Relaxed structures: C2/m CuNbO3(110) on P41212 TeO2(101)

2 cells of CuNbO3(110) on 2 of TeO2(101), with [1-12] along [10-1]; the film is strained by +3.9% and −2.6% in the plane and −1.4% along its normal. The learned potential PET-MAD placed the film on the substrate, for up to three pairs of terminations. DFT then relaxed up to 6 Å on each side of the interface, with the rest of the substrate held and the rest of the film rigid, and the same atoms of each slab alone.

The interface (32 Cu, 32 Nb, 176 O and 40 Te atoms), relaxed in r2SCAN+rVV10:
280
Lattice="0 8.9761 0 -9.5518 0 0 0 0 57.6" pbc="T T F"
O -5.684 0.232 6.519
O -0.908 0.232 6.519
Te -4.819 7.467 6.621
Te -0.043 7.467 6.621
O -8.831 5.413 6.762
O -4.055 5.413 6.762
O -5.524 2.971 7.02
O -0.748 2.971 7.02
Te -6.876 1.696 7.35
Te -2.1 1.696 7.35
O -6.179 6.709 7.699
O -1.404 6.709 7.699
O -8.517 8.15 8.108
O -3.741 8.15 8.108
Te -9.382 4.393 8.244
Te -4.606 4.393 8.244
O -7.988 3.124 8.5
O -3.212 3.124 8.5
O -6.44 1.051 9.087
O -1.664 1.051 9.087
O -7.931 5.573 9.391
O -3.155 5.573 9.391
Te -7.28 7.318 9.382
Te -2.504 7.318 9.382
Te -4.866 1.395 10.531
Te -0.091 1.395 10.531
O -5.422 3.183 10.743
O -0.646 3.183 10.743
O -8.893 7.744 10.692
O -4.117 7.744 10.692
O -5.924 5.796 11.25
O -1.148 5.796 11.25
Te -7.055 4.29 11.552
Te -2.279 4.29 11.552
O -6.008 0.507 11.756
O -1.233 0.507 11.756
O -8.396 1.86 12.175
O -3.62 1.86 12.175
Te -9.443 7.053 12.378
Te -4.667 7.053 12.378
O -8.319 5.567 12.666
O -3.543 5.567 12.666
O -7.82 8.14 13.189
O -3.044 8.14 13.189
O -6.507 3.693 13.254
O -1.731 3.693 13.254
Te -7.273 0.957 13.389
Te -2.497 0.957 13.389
Te -4.885 3.952 14.585
Te -0.109 3.952 14.585
O -8.895 1.215 14.72
O -4.119 1.215 14.72
O -5.432 5.744 14.786
O -0.656 5.744 14.786
O -5.931 8.317 15.309
O -1.155 8.317 15.309
Te -7.055 6.831 15.596
Te -2.279 6.831 15.596
O -6.008 3.049 15.799
O -1.233 3.049 15.799
O -8.396 4.401 16.219
O -3.62 4.401 16.219
Te -9.443 0.618 16.422
Te -4.667 0.618 16.422
O -8.319 8.109 16.709
O -3.543 8.109 16.709
O -7.82 1.705 17.233
O -3.044 1.705 17.233
O -6.507 6.234 17.298
O -1.731 6.234 17.298
Te -7.273 3.498 17.433
Te -2.497 3.498 17.433
Te -4.885 6.493 18.629
Te -0.109 6.493 18.629
O -8.895 3.756 18.764
O -4.119 3.756 18.764
O -5.432 8.285 18.829
O -0.656 8.285 18.829
O -5.931 1.882 19.353
O -1.155 1.882 19.353
Te -7.055 0.396 19.64
Te -2.279 0.396 19.64
O -6.008 5.59 19.843
O -1.233 5.59 19.843
O -8.396 6.942 20.263
O -3.62 6.942 20.263
Te -9.434 3.193 20.492
Te -4.681 3.16 20.467
O -8.347 1.665 20.778
O -3.565 1.661 20.797
O -7.785 4.239 21.335
O -3.037 4.242 21.266
O -6.545 8.774 21.34
O -1.739 8.761 21.365
Te -2.499 6.048 21.49
Te -7.27 6.056 21.482
Te -0.099 0.175 22.588
Te -4.793 0.143 22.738
O -0.693 1.941 22.68
O -8.889 6.312 22.844
O -3.983 6.292 22.851
O -5.468 1.88 23.003
O -1.051 4.367 23.331
Te -2.331 3.004 23.622
O -5.783 4.547 23.779
O -5.99 8.1 23.941
Te -6.979 3.041 24.081
O -1.133 8.46 24.063
O -3.622 0.466 24.247
O -8.238 0.704 24.155
Te -9.479 5.656 24.524
Te -4.493 5.718 24.658
O -3.238 4.342 24.906
O -8.268 4.277 24.992
O -1.675 2.209 25.199
O -7.997 6.916 25.333
Te -7.244 8.598 25.328
Te -2.102 0.261 25.611
O -6.377 2.426 25.782
O -1.806 7.152 26.203
O -0.361 0.568 26.544
O -5.445 5.26 26.526
O -0.291 4.981 27.306
O -5.092 0.405 27.453
Nb -5.926 1.982 27.728
O -4.261 3.085 27.811
Nb -1.279 6.413 27.834
Cu -8.248 4.453 27.968
O -9.063 7.541 28.01
O -7.72 1.247 28.086
Nb -4.809 4.996 28.217
O -3.062 5.64 28.177
Cu -3.487 8.938 28.151
Nb -9.402 0.462 28.344
Cu -2.624 2.526 28.504
O -6.646 3.821 28.597
Cu -7.446 6.968 28.635
O -1.849 8.337 28.703
O -0.914 2.017 29.029
O -5.698 6.562 29.064
O -5.643 1.819 29.808
O -0.951 6.269 29.935
O -9.529 0.005 30.346
O -4.798 4.476 30.299
Cu -3.945 1.339 30.437
Cu -8.79 5.755 30.477
O -8.359 2.663 30.749
Nb -6.598 3.312 30.696
Nb -1.875 7.817 30.725
O -3.633 7.193 30.792
Cu -3.17 3.91 30.894
Cu -7.948 8.372 30.998
O -2.31 0.76 31.135
Nb -0.655 1.998 31.084
O -7.112 5.205 31.091
Nb -5.454 6.463 31.099
O -1.55 3.483 31.545
O -6.346 7.919 31.656
O -5.963 2.876 32.408
O -1.187 7.364 32.408
O -0.077 1.277 32.793
O -4.853 5.765 32.793
O -4.465 0.71 33.608
O -9.241 5.198 33.608
O -3.706 3.442 34.025
O -8.482 7.931 34.025
Nb -5.357 2.18 34.118
Nb -0.582 6.668 34.118
Cu -2.84 0.296 34.263
Cu -7.616 4.784 34.263
O -7.198 1.499 34.416
O -2.422 5.987 34.416
Nb -8.93 0.82 34.472
Nb -4.154 5.308 34.472
Cu -2.063 2.873 34.712
Cu -6.839 7.361 34.712
O -6.017 4.176 34.9
O -1.241 8.664 34.9
O -0.349 2.401 35.287
O -5.125 6.889 35.287
O -5.046 2.157 36.121
O -0.27 6.645 36.121
O -8.93 0.381 36.507
O -4.154 4.869 36.507
Cu -3.331 1.685 36.691
Cu -8.107 6.173 36.691
Nb -6.02 3.735 36.936
Nb -1.244 8.223 36.936
O -7.752 3.058 36.988
O -2.976 7.546 36.988
Cu -2.549 4.268 37.13
Cu -7.324 8.756 37.13
Nb -0.038 2.375 37.291
Nb -4.814 6.863 37.291
O -1.69 1.113 37.383
O -6.466 5.601 37.383
O -0.932 3.844 37.799
O -5.708 8.332 37.799
O -5.32 3.279 38.616
O -0.544 7.767 38.616
O -8.986 1.68 39.001
O -4.21 6.168 39.001
O -3.822 1.113 39.816
O -8.598 5.601 39.816
O -3.063 3.845 40.233
O -7.839 8.333 40.233
Nb -4.714 2.582 40.327
Nb -9.49 7.07 40.327
Cu -2.197 0.698 40.471
Cu -6.973 5.186 40.471
O -6.555 1.902 40.624
O -1.779 6.39 40.624
Nb -8.287 1.223 40.68
Nb -3.511 5.711 40.68
Cu -1.42 3.276 40.92
Cu -6.196 7.764 40.92
O -0.598 0.091 41.108
O -5.374 4.579 41.108
O -9.258 2.804 41.495
O -4.482 7.292 41.495
O -4.403 2.559 42.329
O -9.178 7.048 42.329
O -8.287 0.784 42.715
O -3.511 5.272 42.715
Cu -2.688 2.088 42.9
Cu -7.464 6.576 42.9
Nb -5.377 4.138 43.144
Nb -0.601 8.626 43.144
O -7.109 3.461 43.196
O -2.333 7.949 43.196
Cu -6.681 0.183 43.338
Cu -1.906 4.671 43.338
Nb -8.947 2.778 43.499
Nb -4.171 7.266 43.499
O -1.047 1.516 43.591
O -5.823 6.004 43.591
O -0.289 4.247 44.007
O -5.065 8.735 44.007
O -4.677 3.682 44.824
O -9.453 8.17 44.824
O -8.343 2.082 45.209
O -3.567 6.57 45.209
O -3.195 1.523 46.112
O -7.971 6.011 46.112
O -2.399 4.186 46.323
O -7.175 8.674 46.323
Nb -4.179 2.956 46.576
Nb -8.955 7.444 46.576
Cu -1.531 1.109 46.66
Cu -6.307 5.597 46.66
Nb -7.675 1.449 46.833
Nb -2.899 5.937 46.833
O -5.935 2.227 46.86
O -1.159 6.715 46.86
Cu -0.739 3.666 46.953
Cu -5.515 8.154 46.953
O -9.476 0.499 47.267
O -4.7 4.988 47.267
O -8.553 3.346 47.541
O -3.777 7.834 47.541
O -3.705 3.015 48.544
O -8.481 7.503 48.544
O -7.634 1.248 48.904
O -2.858 5.736 48.904
Cu -1.959 2.561 49.1
Cu -6.735 7.049 49.1
Nb -8.329 3.315 49.395
Nb -3.554 7.803 49.395
Cu -5.983 0.706 49.492
Cu -1.207 5.194 49.492
Nb -9.415 0.03 49.569
Nb -4.639 4.518 49.569
O -6.472 3.758 49.668
O -1.696 8.246 49.668
O -0.297 2.013 49.808
O -5.073 6.501 49.808
O -4.353 0.269 50.125
O -9.129 4.757 50.125
O -3.927 4.187 51.085
O -8.703 8.675 51.085

The strained slab of C2/m CuNbO3(110) alone (32 Cu, 32 Nb and 96 O atoms), relaxed in r2SCAN+rVV10:
160
Lattice="0 8.9761 0 -9.5518 0 0 0 0 38.4" pbc="T T F"
O -0.813 0.797 6.91
O -5.588 5.284 6.91
O -5.177 0.232 7.899
O -0.4 4.721 7.898
O -4.435 2.983 8.193
O -9.21 7.472 8.193
O -7.818 1.254 8.334
O -3.042 5.742 8.334
Nb -0.086 0.479 8.417
Nb -4.861 4.967 8.418
Cu -8.316 4.327 8.541
Cu -3.54 8.815 8.541
Nb -5.958 1.694 8.593
Nb -1.182 6.182 8.593
Cu -2.795 2.406 8.906
Cu -7.57 6.894 8.905
O -6.669 3.738 9.085
O -1.893 8.226 9.085
O -1.048 1.956 9.445
O -5.823 6.444 9.444
O -5.747 1.645 10.458
O -0.97 6.133 10.457
O -4.816 4.479 10.723
O -0.041 8.967 10.723
Cu -4 1.305 11.008
Cu -8.775 5.793 11.007
O -8.358 2.74 11.129
O -3.582 7.228 11.129
Nb -6.618 3.516 11.16
Nb -1.841 8.004 11.159
Cu -3.199 3.887 11.295
Cu -7.975 8.375 11.295
Nb -0.558 2.004 11.42
Nb -5.334 6.492 11.42
O -2.35 0.786 11.662
O -7.125 5.274 11.662
O -1.55 3.441 11.841
O -6.325 7.929 11.839
O -5.958 2.901 12.797
O -1.182 7.389 12.797
O -0.072 1.302 13.182
O -4.848 5.79 13.182
O -4.46 0.735 13.997
O -9.236 5.223 13.997
O -3.701 3.467 14.415
O -8.477 7.955 14.415
Nb -5.353 2.204 14.508
Nb -0.577 6.693 14.508
Cu -2.835 0.32 14.652
Cu -7.611 4.809 14.652
O -7.193 1.524 14.806
O -2.417 6.012 14.806
Nb -8.925 0.845 14.862
Nb -4.149 5.333 14.862
Cu -2.058 2.898 15.101
Cu -6.834 7.386 15.101
O -6.012 4.201 15.29
O -1.236 8.689 15.29
O -0.344 2.426 15.677
O -5.12 6.914 15.677
O -5.041 2.182 16.511
O -0.265 6.67 16.511
O -8.925 0.406 16.897
O -4.149 4.894 16.897
Cu -3.326 1.71 17.081
Cu -8.102 6.198 17.081
Nb -6.015 3.76 17.326
Nb -1.239 8.248 17.326
O -7.747 3.083 17.378
O -2.971 7.571 17.378
Cu -2.544 4.293 17.52
Cu -7.32 8.781 17.52
Nb -0.033 2.4 17.68
Nb -4.809 6.888 17.68
O -1.685 1.138 17.772
O -6.461 5.626 17.772
O -0.927 3.869 18.189
O -5.703 8.357 18.189
O -5.315 3.304 19.006
O -0.539 7.792 19.006
O -8.981 1.704 19.39
O -4.205 6.193 19.39
O -3.817 1.138 20.205
O -8.593 5.626 20.205
O -3.058 3.87 20.623
O -7.834 8.358 20.623
Nb -4.71 2.607 20.716
Nb -9.485 7.095 20.716
Cu -2.192 0.723 20.86
Cu -6.968 5.211 20.86
O -6.55 1.927 21.014
O -1.774 6.415 21.014
Nb -8.282 1.248 21.07
Nb -3.506 5.736 21.07
Cu -1.415 3.301 21.309
Cu -6.191 7.789 21.309
O -0.593 0.116 21.498
O -5.369 4.604 21.498
O -9.253 2.829 21.885
O -4.477 7.317 21.885
O -4.398 2.584 22.719
O -9.174 7.072 22.719
O -8.282 0.809 23.105
O -3.506 5.297 23.105
Cu -2.683 2.112 23.289
Cu -7.459 6.601 23.289
Nb -5.372 4.163 23.534
Nb -0.596 8.651 23.534
O -7.104 3.486 23.586
O -2.328 7.974 23.586
Cu -6.677 0.208 23.728
Cu -1.901 4.696 23.728
Nb -8.942 2.803 23.889
Nb -4.166 7.291 23.889
O -1.042 1.54 23.98
O -5.818 6.029 23.98
O -0.284 4.272 24.397
O -5.06 8.76 24.397
O -4.672 3.707 25.214
O -9.448 8.195 25.214
O -8.338 2.107 25.599
O -3.562 6.595 25.599
O -3.191 1.548 26.502
O -7.966 6.036 26.502
O -2.394 4.211 26.712
O -7.17 8.699 26.712
Cu -1.526 1.134 27.05
Nb -4.174 2.981 26.965
Cu -6.302 5.622 27.05
Nb -8.95 7.469 26.965
Nb -7.67 1.474 27.223
Nb -2.894 5.962 27.223
O -5.93 2.252 27.25
Cu -0.735 3.691 27.343
O -1.154 6.74 27.25
Cu -5.511 8.179 27.343
O -9.471 0.524 27.657
O -4.695 5.012 27.657
O -8.548 3.371 27.931
O -3.772 7.859 27.931
O -3.7 3.04 28.933
O -8.476 7.528 28.933
O -7.629 1.273 29.293
O -2.853 5.761 29.293
Cu -1.954 2.586 29.489
Cu -6.73 7.074 29.489
Nb -8.325 3.34 29.785
Nb -3.549 7.828 29.785
Cu -5.978 0.731 29.882
Cu -1.202 5.219 29.882
Nb -9.41 0.055 29.959
Nb -4.634 4.543 29.959
O -6.468 3.783 30.058
O -1.692 8.271 30.058
O -0.292 2.038 30.197
O -5.068 6.526 30.197
O -4.348 0.294 30.515
O -9.124 4.782 30.515
O -3.922 4.212 31.475
O -8.698 8.7 31.475

The interface (32 Cu, 32 Nb, 176 O and 40 Te atoms), relaxed in r2SCAN+rVV10:
280
Lattice="0 8.9761 0 -9.5518 0 0 0 0 60.48" pbc="T T F"
O -5.684 0.232 7.777
O -0.908 0.232 7.777
Te -4.819 7.467 7.878
Te -0.043 7.467 7.878
O -8.831 5.413 8.02
O -4.055 5.413 8.02
O -5.524 2.971 8.277
O -0.748 2.971 8.277
Te -6.876 1.696 8.607
Te -2.1 1.696 8.607
O -6.179 6.709 8.956
O -1.404 6.709 8.956
O -8.517 8.15 9.365
O -3.741 8.15 9.365
Te -9.382 4.393 9.501
Te -4.606 4.393 9.501
O -7.988 3.124 9.757
O -3.212 3.124 9.757
O -6.44 1.051 10.345
O -1.664 1.051 10.345
O -7.931 5.573 10.649
O -3.155 5.573 10.649
Te -7.28 7.318 10.639
Te -2.504 7.318 10.639
Te -4.866 1.395 11.788
Te -0.091 1.395 11.788
O -8.893 7.744 11.95
O -4.117 7.744 11.95
O -5.422 3.183 12
O -0.646 3.183 12
O -5.924 5.796 12.507
O -1.148 5.796 12.507
Te -7.055 4.29 12.81
Te -2.279 4.29 12.81
O -6.008 0.507 13.013
O -1.233 0.507 13.013
O -8.396 1.86 13.432
O -3.62 1.86 13.432
Te -9.443 7.053 13.636
Te -4.667 7.053 13.636
O -8.319 5.567 13.923
O -3.543 5.567 13.923
O -7.82 8.14 14.446
O -3.044 8.14 14.446
O -6.507 3.693 14.511
O -1.731 3.693 14.511
Te -7.273 0.957 14.647
Te -2.497 0.957 14.647
Te -4.885 3.952 15.842
Te -0.109 3.952 15.842
O -8.895 1.215 15.978
O -4.119 1.215 15.978
O -5.432 5.744 16.043
O -0.656 5.744 16.043
O -5.931 8.317 16.566
O -1.155 8.317 16.566
Te -7.055 6.831 16.853
Te -2.279 6.831 16.853
O -6.008 3.049 17.056
O -1.233 3.049 17.056
O -8.396 4.401 17.476
O -3.62 4.401 17.476
Te -9.443 0.618 17.679
Te -4.667 0.618 17.679
O -8.319 8.109 17.967
O -3.543 8.109 17.967
O -7.82 1.705 18.49
O -3.044 1.705 18.49
O -6.507 6.234 18.555
O -1.731 6.234 18.555
Te -7.273 3.498 18.69
Te -2.497 3.498 18.69
Te -4.885 6.493 19.886
Te -0.109 6.493 19.886
O -8.895 3.756 20.021
O -4.119 3.756 20.021
O -5.432 8.285 20.087
O -0.656 8.285 20.087
O -5.931 1.882 20.61
O -1.155 1.882 20.61
Te -7.055 0.396 20.897
Te -2.279 0.396 20.897
O -6.008 5.59 21.1
O -1.233 5.59 21.1
O -8.396 6.942 21.52
O -3.62 6.942 21.52
Te -9.447 3.14 21.724
Te -4.663 3.166 21.743
O -3.522 1.67 22.003
O -8.323 1.664 22.051
O -7.848 4.282 22.538
O -3.035 4.25 22.589
O -6.466 8.701 22.557
O -1.749 8.747 22.599
Te -2.5 6.046 22.744
Te -7.249 6.061 22.723
Te -4.786 0.115 23.815
O -5.427 1.87 23.819
Te -0.253 0.032 24.123
O -4.127 6.409 24.107
O -8.786 6.336 24.234
O -0.924 1.755 24.442
O -5.691 4.289 24.48
Te -7.002 2.948 24.822
O -0.97 4.345 25.066
O -6.067 8.32 25.056
O -1.417 7.933 25.155
Te -2.388 3.046 25.342
O -3.649 0.68 25.48
Te -4.822 5.735 25.735
O -8.6 0.399 25.824
Te -9.239 5.611 25.922
O -7.878 4.33 26.04
O -3.436 4.593 26.287
O -6.342 2.114 26.355
Te -6.965 8.965 26.659
O -3.807 7.217 26.767
Te -2.64 8.668 26.792
O -7.458 7.065 26.994
O -2.046 2.415 27.062
O -3.76 0.596 28.307
O -8.633 5.153 28.577
Cu -6.229 2.603 28.678
O -4.508 3.263 28.744
O -9.336 7.824 28.802
O -7.909 1.907 28.893
O -5.77 5.788 28.888
Cu -5.362 0.048 29.044
Nb -7.524 6.55 29
Nb -2.797 2.171 29.087
Cu -0.673 4.589 29.092
Cu -1.442 7.147 29.114
O -1.108 1.279 29.297
O -2.321 4.016 29.507
O -3.081 6.555 29.497
O -7.051 8.438 29.527
Nb -8.885 0.56 29.602
Nb -4.112 5.066 29.557
O -3.335 1.78 30.868
O -7.931 6.279 30.934
O -4.455 4.814 31.36
O -8.971 0.393 31.471
O -0.005 4.23 32.12
O -4.743 8.661 32.188
O -0.736 6.935 32.542
Nb -3.838 1.173 32.622
O -5.514 2.418 32.587
Nb -8.6 5.689 32.58
Cu -1.588 3.758 32.814
Cu -6.36 8.211 32.81
O -1.999 0.499 32.932
O -6.807 4.932 33.03
Nb -5.096 4.265 33.085
Nb -0.287 8.767 33.069
Cu -7.128 1.818 33.295
Cu -2.353 6.318 33.271
O -3.188 3.146 33.432
O -7.965 7.634 33.447
O -8.846 1.367 33.845
O -4.07 5.855 33.845
O -4.15 1.123 34.679
O -8.926 5.611 34.679
O -5.041 3.836 35.065
O -0.265 8.324 35.065
Cu -5.864 0.651 35.25
Cu -1.089 5.139 35.25
O -1.444 2.024 35.546
Nb -3.175 2.702 35.494
O -6.219 6.512 35.546
Nb -7.951 7.19 35.494
Cu -6.647 3.235 35.688
Cu -1.871 7.723 35.688
Nb -9.157 1.342 35.849
Nb -4.381 5.83 35.849
O -7.505 0.079 35.941
O -2.729 4.567 35.941
O -8.264 2.811 36.357
O -3.488 7.299 36.357
O -3.875 2.246 37.174
O -8.651 6.734 37.174
O -0.209 0.646 37.559
O -4.985 5.134 37.559
O -5.373 0.079 38.374
O -0.597 4.567 38.374
O -6.132 2.812 38.791
O -1.357 7.3 38.791
Nb -4.481 1.549 38.885
Nb -9.257 6.037 38.885
Cu -2.223 4.153 39.029
Cu -6.998 8.641 39.029
Nb -0.909 0.19 39.238
O -2.641 0.868 39.182
Nb -5.685 4.678 39.238
O -7.417 5.356 39.182
Cu -7.775 2.243 39.478
Cu -2.999 6.731 39.478
O -3.821 3.545 39.667
O -8.597 8.034 39.667
O -9.489 1.77 40.053
O -4.713 6.258 40.053
O -4.793 1.526 40.888
O -0.017 6.014 40.888
O -5.684 4.239 41.274
O -0.908 8.726 41.274
Cu -6.507 1.054 41.458
Cu -1.731 5.542 41.458
Nb -3.818 3.105 41.703
Nb -8.594 7.593 41.703
O -2.087 2.427 41.755
O -6.862 6.915 41.755
Cu -7.29 3.637 41.896
Cu -2.514 8.125 41.896
O -8.148 0.482 42.149
Nb -0.248 1.744 42.057
O -3.372 4.97 42.149
Nb -5.024 6.232 42.057
O -8.906 3.213 42.566
O -4.131 7.702 42.566
O -4.518 2.648 43.382
O -9.294 7.136 43.382
O -0.852 1.049 43.767
O -5.628 5.537 43.767
O -6.016 0.482 44.582
O -1.24 4.97 44.582
O -6.775 3.214 44.999
O -2 7.702 44.999
Nb -5.124 1.952 45.093
Nb -0.348 6.44 45.093
Cu -7.641 0.068 45.237
Cu -2.866 4.556 45.237
Nb -1.552 0.592 45.446
O -3.284 1.271 45.39
Nb -6.328 5.08 45.446
O -8.06 5.759 45.39
Cu -8.418 2.645 45.686
Cu -3.643 7.133 45.686
O -4.464 3.948 45.875
O -9.24 8.436 45.875
O -0.58 2.173 46.261
O -5.356 6.661 46.261
O -5.436 1.929 47.096
O -0.66 6.417 47.096
O -1.539 0.154 47.491
O -6.314 4.642 47.491
Cu -7.159 1.473 47.656
Cu -2.383 5.961 47.656
Nb -4.461 3.506 47.902
Nb -9.237 7.994 47.902
O -2.732 2.833 47.99
O -7.508 7.321 47.99
Cu -7.941 4.09 48.088
Cu -3.165 8.578 48.088
Nb -0.856 2.191 48.247
Nb -5.631 6.679 48.247
O -8.789 0.885 48.36
O -4.013 5.373 48.36
O -0.02 3.701 48.737
O -4.795 8.19 48.737
O -5.178 2.957 49.605
O -0.402 7.445 49.605
O -1.429 1.507 49.977
O -6.205 5.995 49.977
Nb -5.283 2.736 51.475
Nb -0.507 7.224 51.475
Nb -1.771 1.264 51.773
Nb -6.547 5.752 51.773
O -6.253 1.276 51.916
O -3.564 1.992 51.915
O -7.108 3.831 51.874
O -1.477 5.764 51.916
O -8.34 6.48 51.915
O -2.332 8.319 51.874
Cu -7.939 0.698 52.114
Cu -3.163 5.186 52.114
O -0.072 0.029 52.188
O -4.848 4.517 52.188
Cu -8.76 3.138 52.286
Cu -3.984 7.626 52.286
O -0.874 2.539 52.704
O -5.65 7.027 52.704

The strained slab of C2/m CuNbO3(110) alone (32 Cu, 32 Nb and 96 O atoms), relaxed in r2SCAN+rVV10:
160
Lattice="0 8.9761 0 -9.5518 0 0 0 0 38.4" pbc="T T F"
O -3.859 0.759 7.006
O -8.636 5.247 7.006
Cu -5.526 0.158 7.388
Cu -0.751 4.646 7.388
O -4.65 3.257 7.497
O -9.427 7.745 7.497
O -1.143 1.363 7.674
Cu -6.326 2.626 7.692
O -2.434 4.004 7.691
O -5.919 5.851 7.674
Cu -1.55 7.114 7.692
O -7.21 8.492 7.691
Nb -2.948 2.057 7.866
Nb -7.724 6.546 7.866
O -7.986 2.054 7.95
O -3.211 6.543 7.95
Nb -9.003 0.585 8.175
Nb -4.228 5.073 8.175
O -3.245 1.831 9.698
O -8.021 6.319 9.698
O -9.142 0.314 10.053
O -4.366 4.802 10.053
O -9.502 4.142 10.929
O -4.726 8.63 10.929
O -5.502 2.42 11.317
O -0.726 6.908 11.317
Nb -3.852 1.145 11.397
Nb -8.627 5.633 11.397
Cu -1.568 3.726 11.576
Cu -6.344 8.214 11.576
O -2.003 0.468 11.709
O -6.779 4.956 11.709
Nb -5.048 4.285 11.755
Nb -0.272 8.774 11.755
Cu -7.128 1.828 12.013
Cu -2.353 6.316 12.013
O -3.187 3.157 12.177
O -7.963 7.645 12.177
O -8.849 1.375 12.571
O -4.073 5.863 12.571
O -4.152 1.131 13.406
O -8.928 5.619 13.406
O -5.044 3.844 13.792
O -0.268 8.332 13.792
Cu -5.867 0.659 13.976
Cu -1.091 5.147 13.976
Nb -3.178 2.71 14.221
Nb -7.954 7.198 14.221
O -1.446 2.032 14.273
O -6.222 6.52 14.273
Cu -6.649 3.243 14.415
Cu -1.874 7.731 14.415
Nb -9.16 1.35 14.575
Nb -4.384 5.838 14.575
O -7.508 0.087 14.667
O -2.732 4.575 14.667
O -8.266 2.819 15.084
O -3.49 7.307 15.084
O -3.878 2.254 15.9
O -8.654 6.742 15.9
O -0.212 0.654 16.285
O -4.988 5.142 16.285
O -5.376 0.087 17.1
O -0.6 4.575 17.1
O -6.135 2.82 17.518
O -1.359 7.308 17.518
Nb -4.484 1.557 17.611
Nb -9.26 6.045 17.611
Cu -2.225 4.161 17.755
Cu -7.001 8.649 17.755
O -2.643 0.877 17.909
O -7.419 5.365 17.909
Nb -0.912 0.198 17.965
Nb -5.688 4.686 17.965
Cu -7.778 2.251 18.204
Cu -3.002 6.739 18.204
O -3.824 3.554 18.393
O -8.6 8.042 18.393
O -9.492 1.778 18.779
O -4.716 6.266 18.779
O -4.795 1.534 19.614
O -0.02 6.022 19.614
O -5.687 4.247 20
O -0.911 8.735 20
Cu -6.51 1.062 20.184
Cu -1.734 5.55 20.184
Nb -3.821 3.113 20.429
Nb -8.597 7.601 20.429
O -2.089 2.435 20.481
O -6.865 6.923 20.481
Cu -7.293 3.645 20.623
Cu -2.517 8.133 20.623
Nb -0.251 1.752 20.783
Nb -5.027 6.24 20.783
O -8.151 0.49 20.875
O -3.375 4.978 20.875
O -8.909 3.222 21.292
O -4.133 7.71 21.292
O -4.521 2.656 22.108
O -9.297 7.144 22.108
O -0.855 1.057 22.494
O -5.631 5.545 22.494
O -6.019 0.49 23.308
O -1.243 4.978 23.308
O -6.778 3.223 23.726
O -2.002 7.711 23.726
Nb -5.127 1.96 23.819
Nb -0.351 6.448 23.819
Cu -7.644 0.076 23.963
Cu -2.868 4.564 23.963
O -3.287 1.279 24.117
O -8.062 5.767 24.117
Nb -1.555 0.6 24.173
Nb -6.33 5.088 24.173
Cu -8.421 2.653 24.413
Cu -3.645 7.141 24.413
O -4.467 3.956 24.601
O -9.243 8.444 24.601
O -0.583 2.181 24.988
O -5.359 6.669 24.988
O -5.439 1.937 25.822
O -0.663 6.425 25.822
O -1.541 0.163 26.217
O -6.317 4.651 26.217
Cu -7.162 1.481 26.382
Cu -2.386 5.969 26.382
Nb -4.464 3.515 26.628
Nb -9.24 8.002 26.628
O -2.735 2.841 26.716
O -7.511 7.329 26.716
Cu -7.944 4.098 26.815
Cu -3.168 8.586 26.815
Nb -0.858 2.199 26.974
Nb -5.634 6.687 26.974
O -8.791 0.893 27.087
O -4.016 5.381 27.087
O -0.022 3.71 27.464
O -4.798 8.198 27.464
O -5.181 2.965 28.331
O -0.405 7.453 28.331
O -1.432 1.515 28.704
O -6.208 6.003 28.704
Nb -5.286 2.744 30.202
Nb -0.51 7.232 30.202
Nb -1.774 1.272 30.5
Nb -6.55 5.76 30.5
O -6.255 1.284 30.642
O -3.567 2 30.642
O -7.111 3.84 30.6
O -1.48 5.772 30.642
O -8.342 6.488 30.642
O -2.335 8.328 30.6
Cu -7.941 0.706 30.84
Cu -3.165 5.194 30.84
O -0.075 0.037 30.914
O -4.851 4.525 30.914
Cu -8.763 3.146 31.012
Cu -3.987 7.634 31.012
O -0.877 2.547 31.43
O -5.653 7.035 31.43
